Relaxed structures: P4/nbm BaAl2Te4(100) on I41/amd HfSiO4(101)

1 cell of BaAl2Te4(100) on 2 of HfSiO4(101), with [001] along [010]; the film is strained by +3.7% and −2.4% in the plane and −0.4% along its normal. The learned potential PET-MAD placed the film on the substrate, for up to three pairs of terminations. DFT then relaxed up to 6 Å on each side of the interface, with the rest of the substrate held and the rest of the film rigid, and the same atoms of each slab alone.

The strained slab of P4/nbm BaAl2Te4(100) alone (10 Al, 5 Ba and 20 Te atoms), relaxed in r2SCAN+rVV10:
35
Lattice="-3.8999 5.2712 0 -7.1246 -5.2712 0 0 0 33.6" pbc="T T F"
Te -6.682 -1.266 6.835
Te -3.951 4.833 6.839
Al -6.928 -3.487 8.195
Al -8.877 -0.851 8.219
Ba -3.367 -0.848 8.414
Te -8.676 1.342 9.678
Te -1.954 2.228 9.68
Te -5.541 -0.406 11.129
Te -5.09 3.976 11.128
Al -3.365 -0.85 12.548
Al -5.316 1.785 12.543
Ba -6.928 -3.488 12.55
Te -3.162 1.355 13.979
Te -7.471 2.216 13.976
Te -6.722 -1.281 15.372
Te -3.912 4.853 15.372
Al -6.926 -3.486 16.8
Al -8.88 -0.851 16.804
Ba -3.366 -0.851 16.8
Te -8.666 1.339 18.237
Te -1.967 2.228 18.233
Te -5.528 -0.407 19.623
Te -5.102 3.977 19.623
Ba -6.928 -3.488 21.059
Al -3.365 -0.85 21.058
Al -5.316 1.785 21.052
Te -3.157 1.363 22.475
Te -7.474 2.208 22.474
Te -6.725 -1.292 23.928
Te -3.912 4.867 23.932
Ba -3.372 -0.85 25.147
Al -6.927 -3.485 25.414
Al -8.883 -0.851 25.39
Te -8.619 1.388 26.758
Te -2.009 2.182 26.761
